Relaxed structures: Al0.75Ga0.25P/GaAs0.25P0.75 on AlP(001)

Each layer is strained to the substrate's lattice, and an alloy is one quasirandom cell.

A superlattice of the two layers (Al19As6Ga29P42), relaxed in r2SCAN:
96
Lattice="7.7259 0 0 0 7.7259 0 0 0 32.8812" pbc="T T T"
Al 3.864 0.003 0.665
Ga 3.876 3.86 0.677
Al 7.716 3.9 0.72
Al 7.725 7.688 0.704
P 1.943 7.721 2.047
P 5.783 7.722 2.049
P 1.944 3.868 2.05
P 5.785 3.868 2.071
Al 1.935 1.931 3.408
Al 5.793 1.928 3.415
Al 1.943 5.795 3.419
Al 5.783 5.799 3.425
P 0.002 1.931 4.77
P 3.862 1.93 4.775
P 0.001 5.795 4.771
P 3.862 5.796 4.79
Al 0.002 0.002 6.136
Ga 3.864 0.005 6.144
Al 0.001 3.861 6.133
Ga 3.864 3.859 6.142
P 1.931 0.001 7.502
P 5.796 0 7.501
P 1.93 3.863 7.5
P 5.797 3.864 7.499
Al 1.933 1.933 8.858
Ga 5.79 1.933 8.86
Al 1.934 5.794 8.859
Al 5.791 5.794 8.864
P 0.002 1.93 10.218
P 3.86 1.928 10.223
P 0.001 5.797 10.22
P 3.861 5.797 10.225
Al 3.864 0 11.593
Al 7.725 0.002 11.585
Al 0.002 3.861 11.576
Ga 3.86 3.861 11.582
P 5.797 3.86 12.932
P 1.929 0.004 12.954
P 5.797 0.003 12.953
P 1.928 3.86 12.95
Al 1.932 1.933 14.324
Al 5.793 1.943 14.308
Al 1.928 5.793 14.309
Al 5.798 5.783 14.295
P 3.871 1.942 15.672
P 7.718 1.944 15.673
P 3.871 5.783 15.65
P 7.718 5.782 15.671
Ga 7.682 0 17.013
Ga 3.866 3.875 17.04
Ga 3.905 7.714 16.998
Ga 7.723 3.864 17.058
P 1.941 3.87 18.407
P 5.786 3.869 18.409
As 1.939 7.721 18.404
P 5.785 7.719 18.404
Ga 5.751 1.932 19.752
Ga 1.977 1.974 19.79
Ga 1.934 5.754 19.814
Ga 5.792 5.793 19.778
P 7.718 5.787 21.15
P 3.872 1.938 21.173
As 7.718 1.936 21.17
P 3.87 5.788 21.151
Ga 3.87 3.878 22.526
Ga 3.863 7.712 22.518
Ga 7.719 3.916 22.561
Ga 0 7.671 22.552
P 1.938 3.887 23.894
P 5.787 3.888 23.894
P 1.939 7.701 23.894
P 5.788 7.7 23.895
Ga 1.931 1.931 25.209
Ga 5.794 1.938 25.2
Ga 1.938 5.794 25.294
Ga 5.787 5.786 25.287
P 3.869 5.786 26.649
As 3.869 1.939 26.653
As 7.719 1.939 26.653
P 7.719 5.786 26.651
Ga 3.904 7.672 28.03
Ga 7.683 7.68 28.04
Ga 3.863 3.917 28.068
Ga 7.724 3.909 28.076
P 1.937 3.891 29.431
P 5.787 3.887 29.428
As 1.938 7.703 29.434
P 5.786 7.701 29.431
Ga 5.753 1.936 30.754
Ga 1.973 1.979 30.793
Ga 5.791 5.789 30.823
Ga 1.933 5.752 30.866
P 3.872 1.939 32.177
As 7.716 1.939 32.183
P 3.872 5.787 32.202
P 7.714 5.786 32.203
